Relaxed structures from a DFT study of SiC adsorbed on Rh(211)

They can include metastable forms and reference structures, such as a clean host or a free molecule. Learned potentials proposed many of the starting structures, and made any amorphous part.

A slab (CRh72Si), relaxed in rev-vdW-DF2 with the first 36 atoms held:
74
Lattice="10.4379 0 0 -2.0876 10.227 0 0 0 22.5" pbc="T T F"
Rh 9.394 0.852 6
Rh 7.307 2.557 6
Rh 5.219 4.261 6
Rh 3.131 5.966 6
Rh 1.044 7.67 6
Rh -1.044 9.375 6
Rh 3.479 0 6.778
Rh 1.392 1.704 6.778
Rh -0.696 3.409 6.778
Rh 7.654 5.114 6.778
Rh 5.567 6.818 6.778
Rh 3.479 8.523 6.778
Rh 5.915 0.852 7.556
Rh 3.827 2.557 7.556
Rh 1.74 4.261 7.556
Rh -0.348 5.966 7.556
Rh 8.002 7.67 7.556
Rh 5.915 9.375 7.556
Rh 0 0 8.334
Rh 8.35 1.704 8.334
Rh 6.263 3.409 8.334
Rh 4.175 5.114 8.334
Rh 2.088 6.818 8.334
Rh 0 8.523 8.334
Rh 2.436 0.852 9.112
Rh 0.348 2.557 9.112
Rh 8.698 4.261 9.112
Rh 6.611 5.966 9.112
Rh 4.523 7.67 9.112
Rh 2.436 9.375 9.112
Rh 6.959 0 9.89
Rh 4.871 1.704 9.89
Rh 2.783 3.409 9.89
Rh 0.696 5.114 9.89
Rh -1.392 6.818 9.89
Rh 6.959 8.523 9.89
Rh 9.385 0.845 10.647
Rh 7.3 2.549 10.649
Rh 5.213 4.245 10.647
Rh 3.138 5.943 10.631
Rh 1.033 7.66 10.65
Rh -1.066 9.365 10.639
Rh 1.371 1.682 11.398
Rh 9.719 3.387 11.399
Rh 7.631 5.094 11.409
Rh 5.538 6.803 11.423
Rh 3.473 8.509 11.382
Rh 1.374 10.194 11.407
Rh 5.919 0.845 12.18
Rh 3.828 2.553 12.173
Rh 1.731 4.252 12.18
Rh -0.357 5.961 12.19
Rh 8.003 7.668 12.193
Rh 5.903 9.369 12.185
Rh 8.349 1.704 13.035
Rh 6.272 3.407 13.038
Rh 4.191 5.074 13.011
Rh 2.106 6.781 12.98
Rh -0.031 8.559 13.047
Rh 8.338 10.225 13.035
Rh 2.413 0.877 13.711
Rh 0.324 2.519 13.691
Rh 8.687 4.253 13.714
Rh 6.594 5.951 13.709
Rh 4.533 7.652 13.843
Rh 2.406 9.461 13.803
Rh 6.986 0.036 14.436
Rh 4.84 1.722 14.427
Rh 2.74 3.377 14.417
Rh 6.934 8.489 14.431
Rh 0.663 5.038 14.454
Rh 9.004 6.792 14.483
C 2.769 7.747 14.651
Si 0.87 7.381 14.974

A slab (CRh72Si), relaxed in rev-vdW-DF2 with the first 36 atoms held:
74
Lattice="10.4379 0 0 -2.0876 10.227 0 0 0 22.5" pbc="T T F"
Rh 9.394 0.852 6
Rh 7.307 2.557 6
Rh 5.219 4.261 6
Rh 3.131 5.966 6
Rh 1.044 7.67 6
Rh -1.044 9.375 6
Rh 3.479 0 6.778
Rh 1.392 1.704 6.778
Rh -0.696 3.409 6.778
Rh 7.654 5.114 6.778
Rh 5.567 6.818 6.778
Rh 3.479 8.523 6.778
Rh 5.915 0.852 7.556
Rh 3.827 2.557 7.556
Rh 1.74 4.261 7.556
Rh -0.348 5.966 7.556
Rh 8.002 7.67 7.556
Rh 5.915 9.375 7.556
Rh 0 0 8.334
Rh 8.35 1.704 8.334
Rh 6.263 3.409 8.334
Rh 4.175 5.114 8.334
Rh 2.088 6.818 8.334
Rh 0 8.523 8.334
Rh 2.436 0.852 9.112
Rh 0.348 2.557 9.112
Rh 8.698 4.261 9.112
Rh 6.611 5.966 9.112
Rh 4.523 7.67 9.112
Rh 2.436 9.375 9.112
Rh 6.959 0 9.89
Rh 4.871 1.704 9.89
Rh 2.783 3.409 9.89
Rh 0.696 5.114 9.89
Rh -1.392 6.818 9.89
Rh 6.959 8.523 9.89
Rh 7.28 2.549 10.628
Rh 3.128 5.961 10.646
Rh -1.046 9.347 10.628
Rh 9.384 0.84 10.652
Rh 5.204 4.248 10.652
Rh 1.033 7.653 10.652
Rh 1.368 1.683 11.412
Rh 9.725 3.382 11.412
Rh 7.635 5.089 11.403
Rh 5.551 6.799 11.402
Rh 3.464 8.503 11.402
Rh 1.372 10.203 11.403
Rh 5.923 0.845 12.192
Rh 3.822 2.558 12.179
Rh 1.737 4.258 12.175
Rh -0.345 5.961 12.179
Rh 7.994 7.676 12.193
Rh 5.909 9.367 12.192
Rh 8.309 1.732 13.007
Rh 6.256 3.408 13.024
Rh 4.175 5.114 13.044
Rh 2.088 6.818 13.044
Rh 0.001 8.516 13.024
Rh -2.053 10.192 13.007
Rh 2.454 0.847 13.709
Rh 8.69 4.279 13.709
Rh 6.596 5.958 13.694
Rh 4.493 7.634 13.691
Rh 2.431 9.359 13.694
Rh 0.357 2.568 13.823
Rh 4.84 1.67 14.422
Rh 2.777 3.378 14.421
Rh 0.666 5.1 14.421
Rh 9.019 6.78 14.422
Rh 6.888 0.022 14.562
Rh 6.994 8.458 14.563
Si 9.491 0.97 14.916
C 6.293 9.838 15.639
